Relaxed surfaces of TiTaO4 (P21/c)

Miller indices refer to the conventional cell with roughly a = 6.1 Å, b = 4.7 Å, c = 5.6 Å, beta = 123.0°. A slab's termination, or an adsorbate's site, needn't be the most stable one. Unless it was free, the lattice is the bulk crystal's, which may come from another functional.

A (011) slab (64 O, 16 Ta and 16 Ti atoms), relaxed in r2SCAN:
96
Lattice="7.351 0 0 2.2421 11.0788 0 0 0 27.6035" pbc="T T F"
O 7.311 0.002 7.445
O 6.124 2.785 7.405
O 4.757 5.542 7.445
O 3.57 8.324 7.405
Ta 6.708 1.434 8.517
Ti 5.424 4.171 8.501
Ta 4.153 6.974 8.518
Ti 2.869 9.711 8.501
O 4.836 0.591 8.613
O 3.58 3.216 8.599
O 7.293 5.086 8.593
O 2.282 6.13 8.613
O 8.377 8.756 8.599
O 4.739 10.625 8.593
O 1.259 2.154 8.653
O 6.056 7.694 8.653
Ta 3.062 1.376 9.003
Ti 1.751 4.151 9.008
Ta 7.858 6.915 9.003
Ti 6.548 9.69 9.008
O 6.113 2.719 10.012
O 4.771 5.531 10.012
O 3.559 8.258 10.012
O 9.567 11.07 10.012
O 3.113 1.335 10.857
O 1.712 4.188 10.853
O 7.909 6.874 10.857
O 6.508 9.727 10.853
Ti 6.094 2.745 11.933
Ta 4.795 5.522 11.914
Ti 3.539 8.284 11.933
Ta 2.241 11.061 11.914
O 5.511 0.748 12.111
O 0.627 1.851 12.083
O 4.196 3.631 12.073
O 6.651 4.759 12.064
O 2.957 6.287 12.111
O 5.424 7.39 12.083
O 8.992 9.17 12.073
O 4.097 10.298 12.064
Ti 2.402 2.768 12.207
Ti 7.198 8.308 12.207
Ta 1.132 5.498 12.351
Ta 5.929 11.037 12.351
O 3.081 1.306 13.552
O 1.725 4.156 13.568
O 7.877 6.846 13.552
O 6.521 9.695 13.568
O 4.859 5.473 14.035
O 2.304 11.012 14.035
O 6.057 2.783 14.052
O 3.503 8.322 14.052
Ta 5.451 4.131 15.253
Ta 2.897 9.67 15.253
Ti 6.736 1.321 15.396
Ti 4.182 6.86 15.396
O 4.942 0.459 15.53
O 1.159 2.238 15.52
O 3.627 3.341 15.493
O 7.283 4.87 15.54
O 2.388 5.998 15.53
O 5.956 7.778 15.52
O 8.423 8.881 15.493
O 4.729 10.409 15.54
Ti 3.044 1.345 15.67
Ta 1.788 4.107 15.689
Ti 7.841 6.884 15.67
Ta 6.584 9.646 15.689
O 6.025 2.754 16.746
O 3.471 8.294 16.746
O 4.871 5.441 16.751
O 2.317 10.98 16.751
O 3.025 1.371 17.592
O 1.813 4.098 17.591
O 7.821 6.91 17.592
O 6.609 9.637 17.591
Ta 6.076 2.713 18.6
Ti 4.832 5.478 18.596
Ta 3.522 8.253 18.6
Ti 2.278 11.017 18.596
O 5.558 0.873 19.004
O 0.528 1.935 18.951
O 4.302 3.498 18.991
O 6.641 4.543 19.011
O 3.003 6.412 19.004
O 5.324 7.474 18.951
O 9.098 9.038 18.991
O 4.087 10.082 19.011
Ta 2.43 2.655 19.086
Ti 1.16 5.457 19.102
Ta 7.226 8.194 19.086
Ti 5.956 10.997 19.102
O 3.013 1.304 20.199
O 1.827 4.087 20.159
O 7.81 6.844 20.199
O 6.623 9.626 20.159
